Relaxed structures: amorphous Y52Ta48 oxide

A learned potential made each cell by melting and quenching, and DFT then relaxed it at 0 K.

A cell of the glass, with its volume free (O67Ta16Y18), relaxed in r2SCAN+rVV10:
101
Lattice="10.91 0 0 0 10.91 0 0 0 10.91" pbc="T T T"
O 5.533 5.413 0.071
Y 2.094 7.042 0.083
Y 6.935 7.079 0.132
O 3.576 0.386 0.63
O 0.821 1.896 0.602
O 6.157 2.722 0.713
O 4.986 8.046 0.768
Y 9.668 9.193 1.002
O 6.972 0.47 1.169
O 9.405 0.847 1.221
O 0.93 4.901 1.219
Ta 7.966 2.361 1.253
O 3.076 3.596 1.363
O 0.351 7.557 1.447
Y 9.708 5.451 1.457
O 8.479 7.312 1.681
Y 5.32 4.37 1.917
O 7.637 4.237 2.025
O 3.183 6.284 2.066
O 9.682 3.04 2.325
O 2.87 9.049 2.302
Ta 10.896 1.467 2.406
Ta 4.496 7.67 2.497
Ta 3.445 10.878 2.494
O 1.877 0.851 2.733
O 10.812 10.174 2.703
O 4.926 1.284 2.765
O 5.981 6.521 2.827
Ta 2.047 4.538 2.888
Ta 6.643 0.219 3.042
O 5.406 9.548 3.021
O 7.653 1.891 3.195
O 1.013 3.098 3.322
Y 1.193 8.077 3.347
O 8.095 9.827 3.527
O 9.322 5.36 3.668
Y 7.951 7.222 3.777
Ta 8.049 3.811 4.048
O 3.567 4.233 4.049
O 1.332 5.926 4.077
O 6.2 3.799 4.231
O 9.993 8.088 4.2
O 10.432 1.091 4.278
O 3.835 7.658 4.443
Ta 9.838 10.082 4.444
O 3.603 10.829 4.575
Y 4.439 2.191 4.764
O 6.263 0.59 4.916
O 8.654 2.738 5.445
Y 5.313 9.394 5.398
O 0.613 9.666 5.493
O 8.046 5.467 5.626
O 6.798 7.765 5.608
Y 3.29 5.895 5.661
Y 10.457 5.957 5.702
O 9.247 10.715 6.143
O 2.556 1.928 6.199
Y 10.683 2.175 6.337
Y 2.373 10.646 6.386
O 0.546 4.118 6.593
Y 7.295 1.318 6.827
O 5.186 2.212 6.805
O 5.211 5.852 6.83
O 1.557 6.469 6.807
O 9.92 7.856 6.833
Ta 6.963 6.377 6.917
O 3.839 9.044 6.886
O 6.646 10.084 7.072
Ta 10.632 9.438 7.397
O 3.078 4.27 7.565
O 0.318 0.606 7.861
Ta 3.528 2.342 7.869
O 9.942 5.454 7.899
O 9.093 2.55 7.994
O 1.52 9.232 8.036
O 7.222 4.813 8.262
Ta 1.164 5.27 8.27
O 3.428 0.395 8.375
O 7.044 7.571 8.477
O 9.127 9.818 8.527
Ta 3.671 8.883 8.793
Ta 7.212 9.552 8.827
Ta 8.943 4.329 9.02
Y 4.822 4.997 9.046
O 3.891 7.095 9.032
O 7.282 0.654 9.144
O 4.804 2.799 9.271
O 0.77 6.73 9.344
O 2.204 2.375 9.385
O 5.307 9.664 9.44
Y 9.541 0.956 9.586
O 0.132 4.006 9.651
O 2.559 4.989 9.887
Y 1.767 0.191 10.031
O 2.594 9.087 10.331
Y 5.401 1.018 10.436
O 8.653 5.573 10.447
O 8.761 2.916 10.515
O 10.799 10.261 10.456
O 7.785 9.109 10.636
Ta 1.685 3.517 10.849

A cell of the glass, with its volume free (O67Ta16Y18), relaxed in r2SCAN+rVV10:
101
Lattice="11.0871 0 0 0 11.0871 0 0 0 11.0871" pbc="T T T"
O 7.091 2.293 0.12
O 6.866 4.929 0.246
O 10.2 7.579 0.193
O 0.487 0.343 0.496
O 9.806 2.639 0.459
Ta 5.188 1.949 0.726
O 0.332 5.034 0.747
O 2.558 9.17 0.763
O 6.23 7.422 0.861
O 7.956 9.085 0.998
O 5.829 10.994 1.125
O 8.767 0.351 1.204
Y 10.248 9.564 1.193
Y 2.529 0.396 1.317
Y 4.912 5.536 1.477
Ta 10.614 6.303 1.727
Y 7.993 3.671 1.834
O 8.735 5.802 1.786
Ta 10.458 1.503 1.906
O 5.843 3.442 2.019
O 0.716 7.848 2.128
O 4.079 1.665 2.201
Ta 7.58 7.423 2.25
Ta 7.251 10.702 2.199
O 1.124 1.917 2.616
Ta 2.424 8.507 2.664
O 3.925 7.402 2.75
O 9.396 7.939 2.846
O 10.535 10.924 2.93
O 3.421 4.648 3.139
O 2.353 10.321 3.148
O 7.112 1.124 3.226
O 9.498 2.548 3.154
O 6.478 6.242 3.226
O 6.967 9.038 3.323
O 0.039 5.549 3.437
Y 1.477 3.783 3.84
Y 4.887 3.05 3.852
O 7.343 3.972 4.196
O 5.042 10.4 4.342
O 1.913 7.878 4.486
Y 0.929 0.328 4.608
O 3.207 1.819 4.709
Y 10.605 7.365 4.697
Y 3.632 6.384 4.809
Y 8.039 1.994 5.027
Ta 6.887 5.53 5.212
Ta 6.169 9.281 5.327
O 9.897 0.846 5.423
O 5.029 4.75 5.388
O 8.619 6.365 5.381
O 10.923 9.43 5.422
O 2.117 4.936 5.525
O 5.803 7.41 5.46
O 5.794 1.839 5.574
O 7.902 10.013 5.587
Ta 4.13 0.54 5.72
O 0.836 2.362 5.661
O 2.628 10.479 5.814
O 9.209 3.124 6.496
O 0.138 6.555 6.649
Ta 9.539 10.306 6.595
O 5.375 10.074 6.841
O 7.094 4.783 6.919
Y 1.642 8.881 6.855
Ta 10.67 2.063 7.042
O 2.834 7.026 7.049
Y 5.079 3.318 7.225
O 0.29 0.005 7.26
Y 9.278 5.184 7.318
Ta 1.627 5.478 7.277
O 3.977 1.299 7.446
O 9.489 8.691 7.586
O 8.878 0.625 7.712
O 0.206 4.022 7.683
O 3.075 4.133 7.861
O 6.249 2.207 8.834
O 2.747 9.957 8.757
Y 4.783 10.934 8.919
O 10.795 1.823 9.026
O 5.288 4.755 8.954
O 0.73 8.48 9.004
O 10.105 6.12 9.123
O 8.571 3.89 9.226
O 1.802 5.829 9.233
Ta 9.977 7.965 9.373
Y 0.793 10.905 9.404
O 7.907 7.761 9.458
Ta 6.777 3.849 9.803
Ta 3.271 4.536 9.772
O 4.976 8.677 9.763
O 6.943 10.503 9.807
Y 8.575 1.003 9.907
Y 10.958 3.926 9.988
Y 2.834 7.979 9.951
O 9.891 9.982 10.051
O 2.003 3.33 10.343
Ta 6.718 8.731 10.444
O 3.958 0.925 10.726
O 3.623 6.087 10.926
O 4.552 3.539 10.978

A cell of the glass, with its volume free (O67Ta16Y18), relaxed in r2SCAN+rVV10:
101
Lattice="10.8961 0 0 0 10.8961 0 0 0 10.8961" pbc="T T T"
O 1.198 9.503 0.615
Y 5.113 2.522 0.681
O 1.741 2.265 0.833
O 10.28 3.755 0.881
Ta 2.622 7.791 0.947
Y 10.555 6.066 0.972
O 9.515 8.147 0.995
Ta 10.319 9.999 1.013
O 7.231 10.843 0.979
O 10.598 0.956 1.069
O 3.785 4.192 1.055
O 4.065 6.728 1.131
O 4.061 0.516 1.282
O 7.203 2.683 1.346
Y 5.43 9.516 1.333
Y 6.213 6.283 1.446
O 8.372 5.839 2.3
O 1.437 4.755 2.379
O 1.142 7.577 2.55
O 3.436 8.774 2.556
Y 0.381 2.637 2.721
O 6.38 8.139 2.694
O 9.613 10.092 2.831
O 4.899 2.456 2.908
Ta 3.444 4.337 2.925
O 5.28 5.143 3.129
O 2.025 10.855 3.134
O 9.344 1.687 3.23
Y 8.532 8.141 3.243
Ta 3.773 0.9 3.266
Y 7.141 1.686 3.256
O 2.511 2.648 3.483
O 5.392 10.758 3.492
O 10.302 4.451 3.627
O 2.891 5.958 3.772
Ta 1.943 9.03 3.821
Ta 0.884 5.857 3.982
Ta 8.624 5.15 4.299
O 9.986 6.802 4.343
O 7.327 3.673 4.449
Ta 9.93 0.432 4.553
O 7.106 6.386 4.676
Y 5.49 8.573 4.675
O 0.269 9.653 4.652
O 0.428 1.641 4.854
O 7.652 9.154 4.943
O 4.067 3.947 5.003
Ta 5.52 5.196 5.102
O 3.315 9.294 5.115
O 3.531 0.884 5.198
O 1.535 7.468 5.19
O 8.201 0.955 5.323
O 1.241 4.85 5.514
O 4.504 6.645 5.721
Y 2.276 2.845 5.802
O 9.081 4.832 6.11
O 10.136 10.838 6.624
Y 7.784 2.908 6.674
Ta 2.506 6.465 6.737
Y 0.052 8.649 6.68
O 5.307 9.543 6.723
O 6.238 4.618 6.765
Ta 3.471 10.519 6.754
Y 7.549 10.092 6.865
O 5.934 1.654 6.984
O 1.77 10.062 7.23
O 3.104 1.614 7.397
O 10.266 2.707 7.357
O 2.778 4.813 7.55
O 0.715 6.674 7.537
O 3.178 7.854 7.709
O 9.105 8.645 7.765
O 8.232 0.961 8.097
Ta 10.142 1.074 8.132
Y 10.214 5.033 8.053
O 6.879 6.995 8.327
Ta 4.74 1.855 8.417
O 7.964 4.123 8.604
O 4.912 3.715 8.735
Ta 6.217 5.265 8.688
O 4.17 10.717 8.682
Y 5.045 8.349 8.926
O 4.578 6.169 9.196
O 6.941 9.899 9.185
O 0.775 0.993 9.326
O 0.819 3.934 9.451
Y 8.39 8.004 9.743
O 6.214 1.592 9.813
Y 3.005 4.692 9.827
O 9.301 1.938 9.985
O 3.544 2.141 10.007
O 9.445 5.943 10.014
Ta 7.709 0.431 10.129
O 9.418 10.184 10.176
Y 2.656 0.167 10.447
Ta 0.327 2.502 10.614
O 6.448 4.924 10.613
O 3.644 8.993 10.689
Y 8.294 3.837 10.814
O 1.615 6.499 10.853
O 6.392 7.99 10.872

A cell of the glass, with its volume free (O67Ta16Y18), relaxed in r2SCAN+rVV10:
101
Lattice="11.0738 0 0 0 11.0738 0 0 0 11.0738" pbc="T T T"
O 10.419 3.109 0.013
O 5.341 3.491 0.037
Y 4.002 1.731 0.371
Ta 2.118 10.131 0.535
Y 10.124 8.716 0.57
O 1.86 2.182 0.817
O 5.251 10.68 0.763
O 1.213 4.61 0.987
O 3.74 6.163 1.104
O 7.941 9.653 1.117
O 8.098 1.194 1.218
Y 8.687 3.295 1.414
Y 5.781 5.263 1.527
O 1.445 8.72 1.638
Ta 6.134 9.266 1.729
O 8.091 5.632 1.843
Y 1.675 6.505 1.856
O 2.734 11.069 2.045
O 10.421 7.045 2.129
O 10.098 9.905 2.437
O 6.194 7.428 2.471
O 6.831 3.557 2.627
Ta 8.715 0.001 2.661
Y 0.91 3.128 2.666
O 10.08 1.505 2.938
O 10.001 4.196 2.936
O 4.608 9.242 3.079
Ta 9.375 5.901 3.187
O 6.794 10.54 3.153
O 2.997 3.303 3.3
O 2.886 7.374 3.595
O 1.151 5.365 3.699
O 4.955 5.394 3.666
Y 2.109 9.539 3.695
Ta 4.728 7.347 3.777
Y 5.042 0.315 4.364
O 5.249 2.514 4.355
Ta 6.831 3.858 4.487
O 8.814 0.091 4.612
O 7.887 5.491 4.649
O 0.632 2.508 4.79
Ta 3.854 3.828 4.834
Ta 10.535 0.956 4.886
O 0.692 10.685 4.946
O 10.2 6.433 5.004
O 8.027 2.647 5.098
Ta 1.087 6.261 5.342
O 3.404 10.353 5.282
O 5.269 7.766 5.53
O 1.389 8.101 5.481
O 3.007 5.459 5.658
O 5.575 4.451 5.904
O 5.921 0.434 6.331
O 3.26 2.763 6.288
O 10.269 1.39 6.713
Y 1.126 2.855 6.867
O 0.614 5.199 6.886
Y 8.911 5.832 6.864
Y 7.894 1.526 6.985
Y 4.658 6.117 7.015
Y 6.146 9.429 6.987
Y 2.044 9.726 6.967
O 8.297 10.324 7.253
O 8.843 3.684 7.493
O 7.73 7.82 7.522
O 1.845 0.791 7.699
O 10.305 7.385 7.69
O 11.003 9.78 7.805
Y 4.052 1.373 8.002
O 2.251 7.349 8.087
O 4.142 10.09 8.057
O 6.164 2.713 8.221
Ta 9.279 9.032 8.229
O 6.962 5.638 8.31
O 5.08 7.714 8.561
O 4.418 4.902 8.775
Ta 0.658 6.54 8.794
O 0.292 2.812 8.91
Y 10.988 0.534 8.983
O 8.878 1.562 9.124
O 10.155 5.273 9.142
O 6.649 9.56 9.191
Ta 9.45 3.521 9.289
Ta 6.046 4.136 9.412
Ta 6.866 7.37 9.441
O 1.81 5.181 9.626
O 5.454 0.698 9.685
O 2.963 2.707 9.667
O 9.372 10.116 9.805
O 8.64 7.753 9.94
Ta 4.751 9.861 9.895
Y 3.666 6.596 10.104
O 3.145 0.072 10.265
Y 7.583 0.253 10.395
O 7.889 3.844 10.371
O 0.499 7.523 10.355
Ta 1.358 3.448 10.537
O 6.088 5.979 10.55
O 3.249 8.772 10.646
O 0.462 10.606 10.949
O 5.769 8.366 11.043
